Relaxed structures: I4/mcm W2B(101) on P63/mmc Cr2AlC(0001)

4 cells of W2B(101) on 12 of Cr2AlC(0001), with [010] along [11-20]; the film is strained by +1.9% and +0.5% in the plane and −0.6% along its normal. The learned potential PET-MAD placed the film on the substrate, for up to three pairs of terminations. DFT then relaxed up to 6 Å on each side of the interface, with the rest of the substrate held and the rest of the film rigid, and the same atoms of each slab alone.

The interface (24 Al, 28 B, 24 C, 48 Cr and 56 W atoms), relaxed in r2SCAN+rVV10:
180
Lattice="-5.6485 0 0 0 -14.6751 0 0 0 38.4" pbc="T T F"
Al -2.829 -13.039 7.378
Al -0.005 -13.039 7.378
Al -4.241 -10.593 7.378
Al -1.417 -10.593 7.378
Al -2.829 -8.147 7.378
Al -0.005 -8.147 7.378
Al -4.241 -5.701 7.378
Al -1.417 -5.701 7.378
Al -2.829 -3.255 7.378
Al -0.005 -3.255 7.378
Al -4.241 -0.809 7.378
Al -1.417 -0.809 7.378
Cr -4.237 -13.857 9.554
Cr -1.412 -13.857 9.554
Cr -2.824 -11.411 9.554
Cr 0 -11.411 9.554
Cr -4.237 -8.965 9.554
Cr -1.412 -8.965 9.554
Cr -2.824 -6.519 9.554
Cr 0 -6.519 9.554
Cr -4.237 -4.074 9.554
Cr -1.412 -4.074 9.554
Cr -2.824 -1.628 9.554
Cr 0 -1.628 9.554
C -2.824 -14.671 10.612
C 0 -14.671 10.612
C -4.236 -12.226 10.612
C -1.412 -12.226 10.612
C -2.824 -9.78 10.612
C 0 -9.78 10.612
C -4.236 -7.334 10.612
C -1.412 -7.334 10.612
C -2.824 -4.888 10.612
C 0 -4.888 10.612
C -4.236 -2.442 10.612
C -1.412 -2.442 10.612
Cr -5.647 -13.042 11.693
Cr -2.823 -13.042 11.693
Cr -4.235 -10.596 11.693
Cr -1.411 -10.596 11.693
Cr -5.647 -8.15 11.693
Cr -2.823 -8.15 11.693
Cr -4.235 -5.704 11.693
Cr -1.411 -5.704 11.693
Cr -5.647 -3.259 11.693
Cr -2.823 -3.259 11.693
Cr -4.235 -0.813 11.693
Cr -1.411 -0.813 11.693
Al -2.814 -1.636 13.743
Al -4.222 -13.842 13.769
Al -1.416 -13.845 13.773
Al -5.641 -11.382 13.795
Al -2.815 -11.401 13.811
Al -4.23 -8.987 13.781
Al -1.414 -8.992 13.777
Al -2.822 -6.524 13.765
Al -0.005 -6.53 13.756
Al -4.246 -4.06 13.759
Al -1.406 -4.069 13.762
Al -5.647 -1.636 13.76
Cr -5.625 -13.014 15.828
Cr -4.281 -5.679 15.797
Cr -1.389 -5.673 15.828
Cr -4.207 -0.842 15.809
Cr -1.424 -0.838 15.817
Cr -2.812 -13.03 15.902
Cr -5.64 -8.181 15.852
Cr -2.801 -8.184 15.86
Cr -2.817 -3.261 15.859
Cr -0.024 -3.283 15.888
Cr -4.221 -10.585 15.967
Cr -1.409 -10.581 15.978
C -4.263 -7.303 16.828
C -5.6 -0.015 16.78
C -1.417 -7.314 16.858
C -2.793 -4.863 16.874
C -4.245 -2.454 16.907
C -2.8 -0.022 16.914
C -4.235 -12.245 16.998
C -1.431 -12.242 16.982
C -5.606 -9.775 17.035
C -0.012 -4.867 16.968
C -1.442 -2.464 16.961
C -2.796 -9.762 17.065
Cr -2.874 -6.473 17.825
Cr -1.299 -13.928 17.904
Cr -0.036 -1.601 17.938
Cr -4.254 -13.914 17.976
Cr -0.018 -6.517 17.969
Cr -4.175 -4.102 17.978
Cr -2.849 -1.647 17.994
Cr -0.025 -11.497 18.057
Cr -2.867 -11.433 18.143
Cr -1.312 -8.859 18.095
Cr -4.181 -8.832 18.052
Cr -1.424 -4.077 18.171
B -0.065 -7.893 19.832
B -0.143 -0.397 19.85
B -2.943 -4.153 19.94
W -2.178 -13.653 20.014
W -4.892 -10.129 19.997
W -1.921 -6.49 19.963
W -4.817 -2.686 19.965
W -4.831 -13.007 20.309
B -3.001 -11.521 20.282
W -4.711 -5.729 20.263
W -1.916 -2.03 20.345
W -1.977 -9.431 20.416
W -3.939 -7.994 21.547
W -1.075 -4.341 21.511
W -1.131 -11.67 21.648
W -3.954 -0.649 21.555
B -0.159 -9.539 22.043
B -2.956 -5.886 21.994
B -0.137 -2.23 22.037
W -1.05 -14.659 22.144
B -3 -13.209 22.08
W -1.033 -7.306 22.197
W -3.849 -3.636 22.165
W -3.917 -10.957 22.294
W -4.854 -13.179 23.413
W -2.018 -9.483 23.421
W -4.815 -5.812 23.388
W -2.006 -2.159 23.405
B -2.941 -14.627 23.616
B -2.937 -7.26 23.602
B -0.112 -3.598 23.589
B -0.15 -10.966 23.694
W -1.985 -12.497 24.029
W -4.782 -8.794 23.997
W -1.949 -5.136 23.972
W -4.784 -1.472 23.993
W -3.909 -11.064 25.198
W -1.084 -7.395 25.198
W -3.909 -3.727 25.198
W -1.084 -0.058 25.198
B -0.12 -12.556 25.487
B -2.944 -8.887 25.487
B -0.12 -5.219 25.487
B -2.944 -1.55 25.487
W -3.904 -14.043 25.773
W -1.08 -10.375 25.773
W -3.904 -6.706 25.773
W -1.08 -3.037 25.773
W -1.987 -12.593 26.984
W -4.811 -8.924 26.984
W -1.987 -5.256 26.984
W -4.811 -1.587 26.984
B -0.129 -14.061 27.273
B -2.953 -10.392 27.273
B -0.129 -6.723 27.273
B -2.953 -3.054 27.273
W -4.816 -11.892 27.564
W -1.991 -8.223 27.564
W -4.816 -4.555 27.564
W -1.991 -0.886 27.564
W -3.916 -14.143 28.755
W -1.092 -10.474 28.755
W -3.916 -6.806 28.755
W -1.092 -3.137 28.755
B -2.977 -11.972 29.022
B -0.153 -8.303 29.022
B -2.977 -4.634 29.022
B -0.153 -0.965 29.022
W -1.058 -13.421 29.445
W -3.882 -9.753 29.445
W -1.058 -6.084 29.445
W -3.882 -2.415 29.445
W -4.778 -11.97 30.571
W -1.954 -8.302 30.571
W -4.778 -4.633 30.571
W -1.954 -0.964 30.571
B -2.964 -13.439 30.85
B -0.14 -9.77 30.85
B -2.964 -6.101 30.85
B -0.14 -2.432 30.85
W -1.875 -11.301 30.971
W -4.7 -7.632 30.971
W -1.875 -3.963 30.971
W -4.7 -0.294 30.971

The strained slab of I4/mcm W2B(101) alone (28 B and 56 W atoms), relaxed in r2SCAN+rVV10:
84
Lattice="-5.6485 0 0 0 -14.6751 0 0 0 24" pbc="T T F"
W -1.913 -13.73 6.541
W -4.737 -10.061 6.541
W -1.913 -6.393 6.541
W -4.737 -2.724 6.541
B -2.94 -11.486 6.577
B -0.117 -7.819 6.577
B -2.941 -4.15 6.578
B -0.116 -0.48 6.578
W -4.693 -13.033 6.954
W -1.87 -9.365 6.953
W -4.694 -5.696 6.954
W -1.87 -2.027 6.954
W -1.056 -11.632 8.029
W -3.88 -7.963 8.029
W -1.056 -4.294 8.029
W -3.881 -0.626 8.029
B -2.935 -13.144 8.524
B -0.111 -9.474 8.523
B -2.935 -5.805 8.523
B -0.111 -2.137 8.524
W -1.039 -14.567 8.733
W -3.863 -10.898 8.733
W -1.039 -7.229 8.733
W -3.863 -3.56 8.733
W -4.796 -13.111 9.918
W -1.971 -9.442 9.918
W -4.795 -5.773 9.918
W -1.971 -2.104 9.918
B -2.921 -14.576 10.147
B -0.097 -10.908 10.148
B -2.921 -7.239 10.148
B -0.097 -3.57 10.148
W -1.934 -12.422 10.507
W -4.758 -8.753 10.506
W -1.934 -5.084 10.506
W -4.758 -1.415 10.507
W -3.878 -11.005 11.71
W -1.054 -7.337 11.71
W -3.878 -3.668 11.71
W -1.054 0.001 11.71
B -0.089 -12.497 11.998
B -2.913 -8.829 11.998
B -0.089 -5.16 11.998
B -2.913 -1.491 11.998
W -3.873 -13.985 12.285
W -1.049 -10.316 12.285
W -3.873 -6.647 12.285
W -1.049 -2.978 12.285
W -1.956 -12.534 13.496
W -4.78 -8.866 13.496
W -1.956 -5.197 13.496
W -4.78 -1.528 13.496
B -0.098 -14.002 13.785
B -2.922 -10.333 13.785
B -0.098 -6.664 13.785
B -2.922 -2.995 13.785
W -4.785 -11.833 14.075
W -1.961 -8.164 14.075
W -4.785 -4.496 14.075
W -1.961 -0.827 14.075
W -3.885 -14.084 15.267
W -1.061 -10.415 15.267
W -3.885 -6.747 15.267
W -1.061 -3.078 15.267
B -2.946 -11.913 15.534
B -0.122 -8.244 15.534
B -2.946 -4.575 15.534
B -0.122 -0.906 15.534
W -1.027 -13.363 15.956
W -3.851 -9.694 15.956
W -1.027 -6.025 15.956
W -3.851 -2.356 15.956
W -4.747 -11.912 17.083
W -1.923 -8.243 17.083
W -4.747 -4.574 17.083
W -1.923 -0.905 17.083
B -2.933 -13.38 17.362
B -0.109 -9.711 17.362
B -2.933 -6.042 17.362
B -0.109 -2.373 17.362
W -1.845 -11.242 17.482
W -4.669 -7.573 17.482
W -1.845 -3.904 17.482
W -4.669 -0.235 17.482

The interface (24 Al, 28 B, 24 C, 48 Cr and 56 W atoms), relaxed in r2SCAN+rVV10:
180
Lattice="-5.6485 0 0 0 -14.6751 0 0 0 38.4" pbc="T T F"
Cr -5.646 -13.044 7.389
Cr -2.822 -13.044 7.389
Cr -4.234 -10.598 7.389
Cr -1.41 -10.598 7.389
Cr -5.646 -8.152 7.389
Cr -2.822 -8.152 7.389
Cr -4.234 -5.707 7.389
Cr -1.41 -5.707 7.389
Cr -5.646 -3.261 7.389
Cr -2.822 -3.261 7.389
Cr -4.234 -0.815 7.389
Cr -1.41 -0.815 7.389
C -4.235 -12.228 8.4
C -1.411 -12.228 8.4
C -5.647 -9.782 8.4
C -2.823 -9.782 8.4
C -4.235 -7.336 8.4
C -1.411 -7.336 8.4
C -5.647 -4.89 8.4
C -2.823 -4.89 8.4
C -4.235 -2.445 8.4
C -1.411 -2.445 8.4
C -5.647 0.001 8.4
C -2.823 0.001 8.4
Cr -4.232 -13.859 9.495
Cr -1.408 -13.859 9.495
Cr -5.645 -11.413 9.495
Cr -2.82 -11.413 9.495
Cr -4.232 -8.967 9.495
Cr -1.408 -8.967 9.495
Cr -5.645 -6.521 9.495
Cr -2.82 -6.521 9.495
Cr -4.232 -4.075 9.495
Cr -1.408 -4.075 9.495
Cr -5.645 -1.629 9.495
Cr -2.82 -1.629 9.495
Al -2.824 -13.044 11.594
Al 0 -13.044 11.594
Al -4.236 -10.599 11.594
Al -1.412 -10.599 11.594
Al -2.824 -8.153 11.594
Al 0 -8.153 11.594
Al -4.236 -5.707 11.594
Al -1.412 -5.707 11.594
Al -2.824 -3.261 11.594
Al 0 -3.261 11.594
Al -4.236 -0.815 11.594
Al -1.412 -0.815 11.594
Cr -4.218 -13.871 13.678
Cr -1.396 -13.867 13.679
Cr -5.639 -11.42 13.683
Cr -2.816 -11.422 13.678
Cr -4.257 -8.969 13.678
Cr -1.431 -8.98 13.669
Cr -2.851 -6.531 13.681
Cr -0.022 -6.532 13.684
Cr -4.251 -4.088 13.666
Cr -1.428 -4.09 13.675
Cr -5.641 -1.631 13.661
Cr -2.814 -1.629 13.663
C -4.221 -12.241 14.746
C -1.396 -12.237 14.748
C -2.835 -9.789 14.736
C -0.007 -9.786 14.748
C -1.448 -7.354 14.738
C -2.844 -4.901 14.749
C -0.026 -4.9 14.742
C -4.239 -2.443 14.712
C -1.413 -2.449 14.727
C -5.627 -0.017 14.744
C -4.278 -7.345 14.765
C -2.796 -0.01 14.751
Cr -5.622 -13.073 15.8
Cr -2.794 -13.054 15.802
Cr -4.23 -10.601 15.809
Cr -1.422 -10.6 15.805
Cr -2.854 -8.161 15.799
Cr -0.062 -8.18 15.808
Cr -4.266 -5.695 15.795
Cr -1.446 -5.737 15.809
Cr -5.644 -3.255 15.779
Cr -2.846 -3.243 15.784
Cr -4.21 -0.83 15.799
Cr -1.384 -0.843 15.805
Al -1.545 -4.151 17.648
Al -4.169 -13.781 17.808
Al -5.46 -11.534 17.773
Al -4.36 -4.087 17.832
Al -2.761 -11.483 17.856
Al -4.525 -8.974 17.879
Al -1.629 -8.953 17.93
Al -2.94 -6.444 17.861
Al -2.596 -1.739 17.966
Al -5.521 -1.63 17.975
Al -1.372 -13.881 18.064
Al -5.629 -6.448 18.49
W -1.018 -11.348 19.974
W -3.597 -7.824 19.987
W -0.781 -4.057 20.003
W -3.775 -0.461 19.956
B -4.695 -2.523 20.234
B -1.922 -13.518 20.289
W -3.824 -12.136 20.328
B -4.705 -9.885 20.261
B -1.85 -6.19 20.266
W -3.728 -4.824 20.336
W -1.016 -1.09 20.326
W -0.883 -8.459 20.416
W -0.029 -13.597 21.623
W -2.824 -9.977 21.641
W -5.586 -6.272 21.622
W -2.811 -2.635 21.619
B -1.951 -12.231 21.85
B -4.697 -8.539 21.884
B -1.882 -4.881 21.852
B -4.761 -1.178 21.878
W -2.897 -14.316 22.24
W -0.042 -10.653 22.259
W -2.825 -6.969 22.268
W -0.019 -3.289 22.274
W -3.744 -12.052 23.41
W -0.89 -8.391 23.413
W -3.711 -4.712 23.403
W -0.925 -1.039 23.404
B -4.725 -14.194 23.747
B -1.885 -10.52 23.766
B -4.701 -6.848 23.756
B -1.885 -3.179 23.761
W -0.94 -12.738 23.996
W -3.753 -9.067 24.001
W -0.914 -5.399 23.994
W -3.757 -1.728 23.994
W -2.843 -14.184 25.219
W -0.019 -10.515 25.219
W -2.843 -6.847 25.219
W -0.019 -3.178 25.219
B -4.702 -12.692 25.508
B -1.878 -9.023 25.508
B -4.702 -5.355 25.508
B -1.878 -1.686 25.508
W -2.838 -11.205 25.795
W -0.014 -7.536 25.795
W -2.838 -3.867 25.795
W -0.014 -0.199 25.795
W -0.921 -12.655 27.005
W -3.745 -8.986 27.005
W -0.921 -5.318 27.005
W -3.745 -1.649 27.005
B -4.712 -11.188 27.294
B -1.887 -7.519 27.294
B -4.712 -3.85 27.294
B -1.887 -0.181 27.294
W -3.75 -13.356 27.585
W -0.926 -9.688 27.585
W -3.75 -6.019 27.585
W -0.926 -2.35 27.585
W -2.85 -11.105 28.776
W -0.026 -7.437 28.776
W -2.85 -3.768 28.776
W -0.026 -0.099 28.776
B -1.911 -13.277 29.044
B -4.735 -9.608 29.044
B -1.911 -5.939 29.044
B -4.735 -2.27 29.044
W -5.64 -11.827 29.466
W -2.816 -8.158 29.466
W -5.64 -4.489 29.466
W -2.816 -0.821 29.466
W -3.712 -13.278 30.593
W -0.888 -9.609 30.593
W -3.712 -5.941 30.593
W -0.888 -2.272 30.593
B -1.898 -11.81 30.871
B -4.722 -8.141 30.871
B -1.898 -4.472 30.871
B -4.722 -0.803 30.871
W -0.81 -13.948 30.992
W -3.634 -10.279 30.992
W -0.81 -6.61 30.992
W -3.634 -2.942 30.992
